Relaxed structures from a DFT study of interstitial Na at the antiphase boundary on (110) in InP (F-43m)

They can include metastable forms and reference structures, such as a clean host or a free molecule. Learned potentials proposed many of the starting structures, and made any amorphous part.

A guest at one site (In96NaP96, charge +1), relaxed in r2SCAN:
193
Lattice="0 11.8138 0 -12.5304 0 0 0 0 33.4291" pbc="T T T"
P -12.528 4.747 0.992
P -8.351 4.748 0.992
P -4.174 4.747 0.992
P -12.528 10.654 0.992
P -8.351 10.653 0.989
P -4.174 10.654 0.992
In -10.44 3.276 1.065
In -6.262 3.276 1.065
In -2.086 3.275 1.067
In -10.44 9.182 1.065
In -6.262 9.182 1.066
In -2.086 9.182 1.066
In -12.529 0.324 3.06
In -8.352 0.324 3.055
In -4.175 0.324 3.06
In -8.352 6.233 3.059
In -4.174 6.232 3.06
In 0.001 6.232 3.059
P -10.44 1.794 3.16
P -6.264 1.794 3.16
P -2.087 1.794 3.163
P -10.441 7.702 3.162
P -6.263 7.702 3.162
P -2.087 7.703 3.163
P -8.353 4.757 5.136
P -4.175 4.756 5.136
P -0.001 4.756 5.136
P -8.353 10.662 5.132
P -4.176 10.664 5.139
P 0 10.664 5.139
In -10.443 3.296 5.238
In -6.264 3.296 5.238
In -2.088 3.291 5.246
In -10.443 9.199 5.245
In -6.263 9.199 5.245
In -2.088 9.201 5.246
In -8.355 0.194 7.29
In -4.175 0.181 7.308
In -0.004 0.182 7.308
P -10.447 1.718 7.33
P -6.263 1.718 7.33
P -2.09 1.717 7.34
In -8.355 6.087 7.305
In -4.174 6.086 7.305
In -0.005 6.086 7.304
P -10.447 7.617 7.334
P -6.263 7.617 7.335
P -2.09 7.623 7.336
P -10.45 2.706 9.314
P -6.262 2.706 9.315
P -2.091 2.69 9.333
In -8.356 4.235 9.338
In -4.167 4.24 9.341
In -0.016 4.24 9.341
P -10.454 8.594 9.325
P -6.259 8.594 9.325
P -2.091 8.598 9.327
In -8.357 10.105 9.274
In -4.174 10.138 9.335
In -0.01 10.138 9.335
In -10.507 1.11 11.351
In -6.208 1.11 11.351
In -2.092 1.122 11.414
In -10.459 7.024 11.407
In -6.256 7.023 11.407
In -2.093 7.036 11.416
P -8.358 5.575 11.515
P -4.173 5.556 11.531
P -0.012 5.556 11.531
P -8.358 11.409 11.481
P -4.16 11.441 11.537
P -0.024 11.441 11.537
P -10.493 2.643 13.528
P -6.224 2.643 13.528
P -2.093 2.598 13.527
P -10.471 8.489 13.527
P -6.245 8.488 13.527
P -2.093 8.512 13.528
Na -8.357 1.134 13.577
In -4.134 4.127 13.627
In -0.053 4.127 13.627
In -8.359 4.192 13.626
In -8.358 9.89 13.62
In -4.176 9.991 13.626
In -0.01 9.991 13.627
In -2.093 1.146 15.642
In -10.46 7.045 15.648
In -6.255 7.045 15.648
In -2.093 7.056 15.641
In -10.524 1.142 15.714
In -6.192 1.142 15.714
P -8.358 5.59 15.734
P -4.173 5.568 15.721
P -0.012 5.568 15.721
P -8.358 11.446 15.74
P -4.155 11.451 15.717
P -0.031 11.45 15.717
P -2.091 2.61 17.732
P -10.454 8.518 17.733
P -6.26 8.519 17.733
P -2.092 8.514 17.737
P -10.453 2.63 17.761
P -6.261 2.63 17.761
In -8.357 4.094 17.817
In -4.165 4.099 17.823
In -0.017 4.099 17.823
In -4.172 9.991 17.83
In -0.011 9.991 17.83
In -8.357 9.966 17.852
In -10.447 1.129 19.832
In -6.264 1.129 19.832
In -2.09 1.133 19.818
In -10.446 7.036 19.818
In -6.265 7.036 19.818
In -2.09 7.04 19.822
P -8.356 5.566 19.906
P -4.176 5.567 19.912
P -0.004 5.567 19.912
P -8.356 11.474 19.911
P -4.177 11.472 19.91
P -0.004 11.472 19.91
P -10.442 2.608 21.891
P -6.267 2.608 21.891
P -2.089 2.606 21.884
P -10.443 8.513 21.883
P -6.266 8.513 21.883
P -2.089 8.515 21.887
In -8.354 4.072 22.008
In -4.176 4.069 22.009
In -0.002 4.069 22.009
In -8.354 9.975 22.012
In -4.178 9.976 22.01
In 0 9.976 22.01
In -10.441 1.279 24.072
In -6.265 1.279 24.072
In -2.088 1.279 24.067
P -8.353 5.653 24.081
P -4.176 5.651 24.081
P 0.001 5.651 24.081
In -10.442 7.187 24.067
In -6.264 7.187 24.067
In -2.088 7.187 24.068
P -8.353 11.558 24.083
P -4.177 11.558 24.082
P 0.001 11.558 24.082
In -10.44 3.138 26.097
In -6.263 3.138 26.097
In -2.087 3.137 26.094
P -12.529 4.671 26.07
P -8.352 4.672 26.069
P -4.175 4.671 26.07
In -10.441 9.044 26.095
In -6.263 9.044 26.095
In -2.087 9.043 26.095
P -12.529 10.577 26.071
P -8.352 10.577 26.071
P -4.175 10.578 26.071
In -12.528 0.343 28.154
In -8.351 0.343 28.154
In -4.174 0.343 28.154
In -12.528 6.25 28.154
In -4.174 6.25 28.154
In -8.351 6.25 28.154
P -10.439 1.806 28.268
P -6.262 1.806 28.268
P -2.086 1.806 28.267
P -10.439 7.712 28.267
P -6.262 7.712 28.267
P -2.086 7.713 28.268
P -12.527 4.751 30.242
P -8.35 4.751 30.242
P -4.173 4.751 30.242
P -12.527 10.658 30.242
P -8.35 10.657 30.241
P -4.174 10.658 30.242
In -10.439 3.28 30.34
In -6.262 3.28 30.34
In -2.085 3.28 30.34
In -10.439 9.187 30.34
In -6.262 9.187 30.34
In -2.085 9.187 30.341
In -12.527 0.323 32.333
In -8.35 0.322 32.331
In -4.174 0.322 32.333
In -12.528 6.229 32.333
In -8.35 6.23 32.333
In -4.173 6.229 32.333
P -10.439 1.794 32.412
P -6.262 1.794 32.412
P -2.085 1.794 32.413
P -10.439 7.701 32.412
P -6.262 7.701 32.412
P -2.085 7.701 32.413

A guest at one site (In96NaP96, charge +1), relaxed in r2SCAN:
193
Lattice="0 11.8138 0 -12.5304 0 0 0 0 33.4291" pbc="T T T"
P -12.529 4.741 0.991
P -8.352 4.741 0.991
P -4.175 4.74 0.993
P -12.529 10.646 0.994
P -8.351 10.646 0.994
P -4.175 10.648 0.993
In -10.44 3.268 1.059
In -6.264 3.268 1.066
In -2.086 3.268 1.066
In -10.44 9.174 1.067
In -6.262 9.174 1.066
In -2.088 9.174 1.066
In -8.35 0.315 3.063
In -4.175 0.321 3.06
In 0 0.315 3.062
In -8.351 6.226 3.059
In -4.175 6.223 3.062
In 0 6.225 3.059
P -10.441 1.785 3.151
P -6.265 1.789 3.164
P -2.086 1.789 3.164
P -10.441 7.694 3.164
P -6.262 7.695 3.164
P -2.088 7.695 3.164
P -8.35 4.751 5.137
P -4.176 4.75 5.142
P -0.001 4.751 5.137
P -8.353 10.653 5.142
P -4.176 10.662 5.138
P 0.001 10.653 5.141
In -10.441 3.292 5.22
In -6.263 3.284 5.249
In -2.089 3.284 5.249
In -10.441 9.19 5.248
In -6.26 9.196 5.244
In -2.092 9.196 5.245
In -8.349 0.168 7.312
In -4.177 0.166 7.316
In -0.005 0.168 7.311
P -10.442 1.703 7.297
P -6.266 1.702 7.34
P -2.088 1.702 7.34
In -8.344 6.097 7.296
In -4.177 6.074 7.317
In -0.009 6.097 7.296
P -10.442 7.616 7.345
P -6.257 7.623 7.338
P -2.097 7.623 7.338
P -10.443 2.771 9.231
P -6.268 2.667 9.336
P -2.088 2.667 9.336
In -4.178 4.198 9.335
In -8.31 4.257 9.334
In -0.047 4.257 9.335
P -10.443 8.589 9.338
P -6.268 8.59 9.335
P -2.088 8.589 9.335
In -4.178 10.125 9.35
In -12.528 10.131 9.353
In -8.359 10.131 9.353
In -10.444 1.223 11.234
In -6.271 1.1 11.427
In -2.087 1.1 11.427
In -10.445 7.017 11.421
In -6.259 6.967 11.376
In -2.1 6.967 11.376
P -12.523 5.535 11.546
P -8.366 5.535 11.546
P -4.18 5.503 11.527
P -4.179 11.446 11.538
P -12.518 11.442 11.557
P -8.37 11.442 11.558
P -10.445 2.568 13.532
P -6.271 2.588 13.524
P -2.089 2.588 13.524
P -6.163 8.4 13.524
P -2.196 8.4 13.524
P -10.445 8.521 13.526
In -8.357 4.06 13.622
In -4.18 4.056 13.622
In -0.003 4.061 13.622
In -8.178 9.843 13.623
In -0.182 9.844 13.623
In -4.18 10.011 13.628
Na -10.444 11.474 13.57
In -6.276 1.122 15.627
In -2.084 1.122 15.627
In -10.445 7.036 15.633
P -12.525 5.545 15.699
P -8.365 5.545 15.699
P -4.18 5.508 15.718
In -6.255 6.986 15.672
In -2.104 6.986 15.672
P -12.512 11.458 15.681
P -8.379 11.458 15.682
P -4.18 11.464 15.711
In -10.446 1.269 15.837
P -6.275 2.588 17.723
P -2.084 2.588 17.723
P -10.445 8.507 17.719
P -6.27 8.51 17.719
P -2.089 8.51 17.719
In -8.316 4.119 17.826
In -4.18 4.05 17.82
In -0.042 4.118 17.827
In -8.36 9.985 17.795
In -4.179 9.981 17.805
In 0.001 9.985 17.795
P -10.445 2.69 17.865
In -6.269 1.116 19.811
In -2.089 1.117 19.811
In -10.444 7.037 19.81
In -6.258 7.041 19.815
In -2.1 7.041 19.815
In -10.444 1.098 19.872
P -8.348 5.575 19.917
P -4.179 5.552 19.894
P -0.01 5.575 19.917
P -8.352 11.451 19.894
P -4.179 11.459 19.894
P -0.005 11.451 19.894
P -10.443 2.604 21.905
P -6.265 2.594 21.875
P -2.091 2.595 21.876
P -10.443 8.505 21.88
P -6.26 8.508 21.884
P -2.096 8.508 21.884
In -8.349 4.062 22.006
In -4.178 4.062 21.998
In -0.007 4.062 22.006
In -8.353 9.964 22.003
In -4.178 9.978 22.004
In -0.003 9.964 22.003
In -10.442 1.269 24.082
In -6.267 1.274 24.063
In -2.087 1.274 24.063
P -8.353 5.644 24.079
P -4.177 5.64 24.076
P -0.001 5.644 24.079
In -10.442 7.178 24.063
In -6.263 7.178 24.065
In -2.091 7.178 24.065
P -8.354 11.549 24.076
P 0 11.549 24.076
P -4.177 11.555 24.079
In -10.441 3.132 26.101
In -6.265 3.129 26.092
In -2.086 3.129 26.092
P -8.352 4.665 26.069
P -4.176 4.662 26.066
P 0 4.665 26.069
In -10.441 9.035 26.091
In -6.263 9.036 26.091
In -2.089 9.035 26.092
P -8.352 10.569 26.066
P -4.176 10.571 26.066
P 0 10.569 26.066
In -8.352 0.334 28.151
In -4.175 0.335 28.152
In 0.001 0.334 28.151
In -12.529 6.243 28.153
In -8.352 6.243 28.153
In -4.175 6.241 28.151
P -10.44 1.796 28.27
P -6.264 1.798 28.265
P -2.087 1.798 28.265
P -10.44 7.706 28.265
P -6.263 7.705 28.265
P -2.088 7.705 28.265
P -12.529 4.744 30.24
P -8.352 4.744 30.24
P -4.175 4.743 30.24
P -12.529 10.65 30.241
P -8.351 10.65 30.241
P -4.175 10.651 30.241
In -10.44 3.273 30.339
In -6.264 3.272 30.338
In -2.086 3.272 30.338
In -10.44 9.18 30.339
In -6.263 9.179 30.339
In -2.087 9.179 30.339
In -12.529 0.314 32.333
In -8.351 0.314 32.333
In -4.175 0.315 32.332
In -12.529 6.223 32.331
In -8.351 6.223 32.331
In -4.175 6.221 32.332
P -10.44 1.785 32.409
P -6.263 1.787 32.412
P -2.086 1.787 32.412
P -10.44 7.694 32.412
P -6.262 7.694 32.412
P -2.087 7.694 32.412

A guest at one site (In96NaP96, charge +1), relaxed in r2SCAN:
193
Lattice="0 11.8138 0 -12.5304 0 0 0 0 33.4291" pbc="T T T"
P -8.354 4.755 1.012
P -4.177 4.753 1.021
P 0 4.755 1.012
P -8.354 10.66 1.027
P -4.177 10.661 1.016
P 0.001 10.66 1.027
In -10.442 3.284 1.097
In -6.265 3.283 1.104
In -2.088 3.283 1.104
In -10.442 9.187 1.101
In -6.265 9.189 1.102
In -2.089 9.189 1.102
In -8.354 0.335 3.101
In -4.177 0.334 3.094
In 0.001 0.335 3.101
In -8.353 6.24 3.092
In -4.177 6.241 3.097
In 0 6.24 3.092
P -10.442 1.807 3.184
P -6.265 1.805 3.189
P -2.088 1.805 3.189
P -10.442 7.71 3.187
P -6.265 7.711 3.188
P -2.088 7.711 3.188
P -8.353 4.767 5.161
P -4.177 4.767 5.164
P -0.001 4.767 5.161
P -8.354 10.672 5.166
P -4.177 10.673 5.162
P 0 10.672 5.166
In -10.442 3.305 5.279
In -6.265 3.304 5.283
In -2.089 3.304 5.283
In -10.442 9.209 5.282
In -6.265 9.21 5.282
In -2.089 9.21 5.282
In -8.354 0.19 7.343
In -4.177 0.19 7.34
In 0 0.19 7.343
In -8.354 6.096 7.339
In -4.177 6.096 7.342
In -0.001 6.096 7.339
P -10.442 1.724 7.355
P -6.266 1.724 7.359
P -2.089 1.724 7.359
P -10.442 7.63 7.359
P -6.265 7.631 7.359
P -2.089 7.631 7.359
P -10.443 2.706 9.343
P -6.266 2.706 9.348
P -2.089 2.706 9.348
P -10.443 8.613 9.346
P -6.265 8.613 9.347
P -2.089 8.613 9.347
In -8.354 4.24 9.366
In -4.177 4.24 9.369
In -0.001 4.24 9.366
In -8.354 10.147 9.368
In -4.177 10.148 9.367
In -0.001 10.147 9.368
In -10.443 1.125 11.419
In -6.266 1.127 11.427
In -2.089 1.127 11.427
In -10.443 7.035 11.426
In -6.265 7.034 11.426
In -2.09 7.034 11.426
P -8.354 5.573 11.541
P -4.178 5.571 11.545
P -0.001 5.573 11.541
P -8.354 11.477 11.544
P -4.178 11.478 11.543
P -0.001 11.477 11.544
P -10.443 2.629 13.505
P -6.267 2.626 13.518
P -2.089 2.626 13.518
P -10.443 8.533 13.518
P -6.265 8.533 13.518
P -2.091 8.533 13.518
In -8.354 4.098 13.609
In -4.178 4.097 13.615
In -0.002 4.098 13.609
In -8.354 10.003 13.614
In -4.178 10.005 13.614
In -0.002 10.003 13.614
In -10.443 1.147 15.585
In -6.267 1.15 15.607
In -2.089 1.15 15.607
In -10.443 7.054 15.605
In -6.264 7.055 15.605
In -2.092 7.055 15.605
P -8.353 5.584 15.685
P -4.178 5.581 15.693
P -0.002 5.584 15.685
P -8.354 11.49 15.69
P -4.178 11.495 15.688
P -0.001 11.49 15.689
P -10.443 2.636 17.669
P -6.265 2.629 17.703
P -2.091 2.629 17.703
P -10.443 8.537 17.696
P -6.26 8.54 17.695
P -2.095 8.54 17.695
In -8.35 4.104 17.764
In -4.178 4.106 17.778
In -0.006 4.104 17.764
In -8.352 10.005 17.768
In -4.178 10.018 17.769
In -0.004 10.005 17.768
In -10.443 1.117 19.7
In -6.265 1.143 19.767
In -2.09 1.143 19.767
In -10.443 7.059 19.764
In -6.255 7.067 19.765
In -2.1 7.067 19.765
P -8.344 5.6 19.854
P -4.178 5.579 19.883
P -0.011 5.6 19.854
P -8.352 11.481 19.873
P -4.178 11.485 19.877
P -0.004 11.481 19.873
P -10.443 2.717 21.69
P -10.443 8.529 21.848
P -6.265 2.6 21.858
P -2.09 2.6 21.859
In -8.308 4.116 21.934
In -0.047 4.116 21.934
P -6.266 8.53 21.855
P -2.089 8.53 21.855
In -4.178 4.068 21.96
In -8.355 9.994 21.967
In -4.178 9.994 21.966
In 0 9.994 21.967
In -10.443 1.457 23.811
In -6.266 1.281 24.042
In -2.089 1.281 24.042
In -10.443 7.163 23.986
In -6.251 7.182 24.013
In -2.104 7.182 24.013
P -4.177 5.634 24.054
P -8.344 5.653 24.052
P -0.011 5.653 24.052
P -12.521 11.566 24.07
P -8.364 11.566 24.071
P -4.177 11.559 24.067
In -6.261 3.136 26.07
In -2.093 3.136 26.07
In -10.443 3.208 26.054
P -8.338 4.695 26.054
P -4.177 4.678 26.057
P -0.017 4.695 26.054
In -10.442 8.925 26.08
In -6.199 8.988 26.078
In -2.156 8.988 26.078
P -8.291 10.528 26.069
P -0.063 10.528 26.069
P -4.177 10.597 26.066
Na -10.442 0.181 26.21
In -4.177 0.339 28.169
In -8.342 6.247 28.166
In -4.177 6.235 28.164
In -0.011 6.247 28.166
In -8.251 0.343 28.265
In -0.103 0.343 28.265
P -10.442 1.817 28.281
P -6.229 1.851 28.279
P -2.124 1.851 28.279
P -10.442 7.697 28.295
P -6.258 7.714 28.28
P -2.096 7.714 28.28
P -8.348 4.757 30.255
P -4.177 4.768 30.268
P -0.006 4.757 30.255
P -8.342 10.643 30.3
P -0.011 10.643 30.3
P -4.177 10.667 30.259
In -10.442 3.303 30.376
In -6.256 3.293 30.381
In -2.098 3.293 30.381
In -10.442 9.184 30.363
In -6.248 9.174 30.369
In -2.106 9.174 30.369
In -8.35 0.331 32.386
In -4.177 0.325 32.365
In -0.004 0.331 32.386
P -10.442 1.8 32.428
P -6.263 1.802 32.438
P -2.091 1.802 32.438
In -8.354 6.234 32.361
In -4.177 6.234 32.374
In 0 6.234 32.361
P -10.442 7.708 32.433
P -6.264 7.705 32.44
P -2.089 7.704 32.44

A guest at one site (In96NaP96, charge +1), relaxed in r2SCAN:
193
Lattice="0 11.8138 0 -12.5304 0 0 0 0 33.4291" pbc="T T T"
P -8.332 4.777 1.01
P -4.197 4.777 1.01
P 0 10.647 1.029
P -8.345 10.665 1.015
P -4.185 10.665 1.015
In -6.265 3.275 1.094
P 0 4.806 1.064
In -10.429 9.189 1.1
In -6.265 9.177 1.092
In -2.101 9.19 1.1
In -10.379 3.284 1.155
In -2.151 3.285 1.155
In -8.341 0.326 3.101
In -4.189 0.327 3.1
In 0 0.333 3.1
In -8.346 6.244 3.106
In -4.184 6.244 3.106
P -10.435 1.796 3.212
P -6.265 1.813 3.189
P -2.094 1.796 3.212
In 0 6.284 3.159
P -10.429 7.725 3.195
P -6.265 7.721 3.193
P -2.101 7.725 3.195
P -8.352 4.769 5.17
P -4.178 4.769 5.17
P 0 4.764 5.182
P -8.349 10.678 5.173
P -4.181 10.678 5.173
P 0 10.677 5.169
In -10.437 3.306 5.305
In -6.265 3.304 5.294
In -2.093 3.306 5.306
In -10.438 9.218 5.298
In -6.265 9.21 5.297
In -2.093 9.218 5.298
In -8.352 0.19 7.357
In -4.179 0.19 7.357
In 0 0.188 7.356
P -10.442 1.723 7.372
P -6.265 1.727 7.368
P -2.089 1.723 7.372
In -8.354 6.096 7.356
In -4.177 6.096 7.356
In 0 6.097 7.364
P -10.442 7.632 7.367
P -6.265 7.63 7.368
P -2.089 7.633 7.367
P -10.443 2.706 9.36
P -6.266 2.707 9.357
P -2.089 2.706 9.36
In -8.355 4.24 9.384
In -4.177 4.24 9.384
In -0.001 4.238 9.389
P -10.442 8.613 9.357
P -6.266 8.612 9.357
P -2.089 8.613 9.357
In -8.354 10.146 9.384
In -4.178 10.146 9.384
In -0.001 10.146 9.384
In -10.443 1.127 11.445
In -6.266 1.129 11.443
In -2.09 1.127 11.445
In -10.443 7.036 11.444
In -6.266 7.035 11.444
In -2.09 7.035 11.444
P -8.355 5.572 11.555
P -4.178 5.572 11.555
P -0.001 5.573 11.557
P -8.354 11.479 11.555
P -4.178 11.478 11.555
P -0.001 11.478 11.555
P -10.443 2.627 13.53
P -6.267 2.627 13.529
P -2.09 2.627 13.53
P -10.443 8.534 13.53
P -6.267 8.534 13.53
P -2.09 8.534 13.53
In -8.355 4.098 13.629
In -4.178 4.098 13.629
In -0.001 4.098 13.631
In -8.355 10.005 13.629
In -4.179 10.005 13.629
In -0.001 10.005 13.629
In -10.444 1.148 15.622
In -6.267 1.149 15.622
In -2.09 1.148 15.622
In -10.443 7.055 15.622
In -6.267 7.055 15.622
In -2.09 7.055 15.622
P -8.355 5.583 15.7
P -4.178 5.583 15.7
P -0.002 5.584 15.701
P -8.355 11.49 15.7
P -4.179 11.49 15.7
P -0.002 11.49 15.7
P -10.444 2.63 17.709
P -6.267 2.629 17.709
P -2.09 2.63 17.709
P -10.443 8.536 17.71
P -6.267 8.536 17.709
P -2.09 8.536 17.71
In -8.355 4.102 17.785
In -4.178 4.102 17.785
In -0.002 4.102 17.785
In -8.355 10.008 17.784
In -4.179 10.008 17.785
In -0.002 10.008 17.785
In -10.444 1.143 19.776
In -6.267 1.144 19.778
In -2.09 1.143 19.776
In -10.443 7.051 19.779
In -6.267 7.05 19.778
In -2.09 7.051 19.779
P -8.355 5.58 19.88
P -4.178 5.58 19.879
P -0.002 5.58 19.88
P -8.355 11.487 19.879
P -4.178 11.487 19.879
P -0.002 11.486 19.88
P -10.443 2.616 21.851
P -6.266 2.616 21.855
P -2.089 2.617 21.852
P -10.443 8.524 21.856
P -6.266 8.524 21.854
P -2.09 8.524 21.856
In -8.355 4.079 21.962
In -4.178 4.079 21.962
In -0.001 4.08 21.962
In -8.354 9.987 21.962
In -4.178 9.987 21.962
In -0.001 9.986 21.963
In -10.444 1.28 24.017
In -6.266 1.284 24.024
In -2.089 1.28 24.017
In -10.442 7.191 24.024
In -6.266 7.189 24.022
In -2.09 7.191 24.024
P -8.355 5.656 24.051
P -4.178 5.656 24.051
P -0.001 5.657 24.052
P -8.354 11.563 24.052
P -4.178 11.563 24.052
P -0.001 11.561 24.055
In -10.439 3.141 26.038
In -2.092 3.141 26.039
P -8.352 4.676 26.04
P -4.179 4.676 26.04
P 0 4.674 26.04
In -6.266 9.044 26.049
P -8.352 10.58 26.039
P -4.179 10.58 26.039
P 0 10.581 26.045
In -6.266 3.137 26.053
In -10.44 9.046 26.054
In -2.091 9.046 26.054
In -8.339 0.337 28.115
In -4.192 0.337 28.115
In 0 0.341 28.121
In -8.345 6.26 28.107
In -4.186 6.26 28.107
In 0 6.283 28.085
P -10.434 1.797 28.215
P -6.265 1.818 28.243
P -2.096 1.797 28.216
P -10.434 7.723 28.243
P -6.265 7.729 28.239
P -2.097 7.723 28.243
P -8.326 4.784 30.224
P -4.204 4.784 30.224
P 0 4.786 30.202
P 0 10.645 30.21
P -8.345 10.666 30.222
P -4.185 10.666 30.222
In -10.361 3.279 30.25
In -6.265 3.275 30.321
In -2.168 3.279 30.25
In -10.427 9.19 30.315
In -6.265 9.179 30.323
In -2.103 9.19 30.315
In 0 0.225 32.336
In -8.306 0.287 32.336
In -4.223 0.287 32.336
In -8.347 6.235 32.336
In -4.182 6.235 32.336
In 0 6.341 32.341
P -10.396 1.774 32.413
P -6.265 1.815 32.415
P -2.133 1.774 32.413
Na 0.001 3.29 32.373
P -10.416 7.739 32.416
P -6.265 7.716 32.415
P -2.114 7.739 32.416

A guest at one site (In96NaP96, charge +1), relaxed in r2SCAN:
193
Lattice="0 11.8138 0 -12.5304 0 0 0 0 33.4291" pbc="T T T"
P -12.529 4.758 1.004
P -8.354 4.761 1.004
P -4.179 4.758 1.004
P -12.524 10.68 1.008
P -4.184 10.68 1.008
In -10.438 3.283 1.079
In -6.27 3.283 1.079
In -2.089 3.286 1.089
In -10.482 9.15 1.11
In -6.226 9.15 1.11
In -2.089 9.217 1.104
P -8.354 10.578 1.149
In -4.179 0.338 3.095
In 0.001 0.338 3.095
In -8.354 6.232 3.094
In -4.168 6.228 3.099
In -0.01 6.228 3.099
In -8.354 0.357 3.156
P -10.446 1.817 3.179
P -6.263 1.817 3.179
P -2.089 1.81 3.178
P -10.45 7.694 3.201
P -6.258 7.694 3.201
P -2.089 7.716 3.178
P -8.354 4.765 5.165
P -4.171 4.761 5.168
P -0.006 4.761 5.168
P -8.354 10.666 5.19
P -4.176 10.675 5.16
P -0.002 10.675 5.16
In -10.444 3.306 5.287
In -6.264 3.306 5.286
In -2.089 3.292 5.288
In -10.448 9.207 5.29
In -6.26 9.207 5.29
In -2.089 9.208 5.282
In -12.529 0.183 7.347
In -4.179 0.183 7.347
In -8.354 6.093 7.347
In -4.175 6.092 7.348
In -0.003 6.092 7.348
In -8.354 0.188 7.366
P -10.442 1.721 7.361
P -6.265 1.722 7.361
P -2.089 1.715 7.364
P -10.443 7.627 7.363
P -6.264 7.627 7.363
P -2.089 7.63 7.36
P -6.264 2.703 9.35
P -10.443 2.703 9.35
P -2.088 2.7 9.351
In -8.354 4.236 9.375
In -4.175 4.236 9.376
In -0.001 4.236 9.376
P -10.442 8.607 9.353
P -6.265 8.607 9.353
P -2.088 8.609 9.35
In -8.354 10.14 9.385
In -4.178 10.142 9.376
In 0.001 10.142 9.376
In -10.442 1.124 11.436
In -6.265 1.124 11.436
In -2.088 1.123 11.436
In -10.442 7.029 11.437
In -6.265 7.029 11.437
In -2.088 7.031 11.436
P -8.353 5.566 11.549
P -4.176 5.567 11.549
P -0.001 5.567 11.549
P -4.177 11.474 11.549
P 0 11.474 11.549
P -8.353 11.475 11.553
P -10.442 2.622 13.525
P -6.264 2.622 13.525
P -2.088 2.621 13.525
P -10.442 8.528 13.525
P -6.265 8.528 13.525
P -2.088 8.529 13.525
In -8.353 4.093 13.623
In -4.176 4.093 13.623
In 0 4.093 13.623
In -8.353 9.999 13.623
In -4.177 10 13.622
In 0.001 10 13.622
In -10.442 1.145 15.617
In -6.264 1.145 15.617
In -2.088 1.143 15.616
In -10.442 7.049 15.616
In -6.265 7.049 15.616
In -2.088 7.052 15.616
P -8.353 5.578 15.696
P -4.176 5.578 15.696
P 0 5.578 15.696
P -8.353 11.487 15.693
P -4.177 11.485 15.696
P 0 11.485 15.696
P -10.442 2.626 17.707
P -6.264 2.626 17.707
P -2.088 2.624 17.706
P -10.442 8.531 17.705
P -6.265 8.531 17.705
P -2.088 8.532 17.707
In -8.353 4.098 17.781
In -4.175 4.098 17.78
In -0.001 4.098 17.78
In -8.353 10.003 17.772
In -4.177 10.004 17.78
In 0.001 10.004 17.78
In -10.443 1.142 19.776
In -6.263 1.142 19.775
In -2.088 1.137 19.773
In -10.443 7.046 19.772
In -6.263 7.046 19.772
In -2.088 7.049 19.776
P -8.353 5.578 19.878
P -4.175 5.576 19.877
P -0.001 5.576 19.877
P -8.353 11.486 19.864
P -4.177 11.482 19.878
P 0.001 11.482 19.878
P -10.441 2.617 21.855
P -6.265 2.617 21.854
P -2.088 2.608 21.852
P -10.444 8.52 21.851
P -6.263 8.519 21.851
P -2.088 8.521 21.856
In -8.353 9.978 21.933
In -8.353 4.081 21.961
In -4.172 4.075 21.958
In -0.004 4.075 21.958
In -4.175 9.987 21.962
In -0.001 9.987 21.962
In -10.446 1.288 24.024
In -6.26 1.288 24.024
In -2.088 1.29 24.029
In -10.451 7.173 24.01
In -6.256 7.173 24.01
In -2.088 7.195 24.03
P -8.353 11.567 24.01
P -4.168 5.646 24.052
P -0.008 5.646 24.052
P -8.353 5.653 24.059
P -4.177 11.568 24.054
P 0.001 11.568 24.054
P -8.353 10.497 25.944
P -12.528 4.679 26.049
P -4.178 4.679 26.049
In -10.488 9.011 26.048
In -6.219 9.011 26.048
In -2.088 9.07 26.049
P -12.529 10.601 26.049
P -4.178 10.601 26.05
In -10.438 3.138 26.067
In -6.269 3.138 26.067
In -2.088 3.143 26.064
P -8.353 4.679 26.052
In -8.354 0.23 27.948
In -12.527 0.353 28.141
In -4.181 0.354 28.141
In -8.354 6.251 28.135
In -4.168 6.301 28.09
In -0.009 6.301 28.09
P -2.089 7.765 28.24
P -10.428 1.825 28.27
P -6.28 1.825 28.27
P -2.089 1.821 28.251
P -10.432 7.733 28.259
P -6.275 7.733 28.259
P -8.353 4.746 30.239
P -4.072 4.867 30.237
P -0.105 4.867 30.237
P -12.528 10.679 30.238
P -8.354 10.698 30.246
P -4.179 10.679 30.238
Na -8.354 1.794 30.283
In -2.088 3.257 30.342
In -10.621 3.424 30.336
In -6.086 3.423 30.336
In -10.442 9.207 30.336
In -6.265 9.206 30.336
In -2.088 9.211 30.335
In -12.523 0.332 32.341
In -4.185 0.332 32.341
In -8.354 6.231 32.346
P -10.421 1.81 32.395
P -6.287 1.81 32.395
P -2.089 1.804 32.425
In -4.164 6.281 32.385
In -0.013 6.281 32.385
P -10.434 7.722 32.413
P -6.274 7.722 32.413
P -2.089 7.759 32.432
In -8.354 0.184 32.55
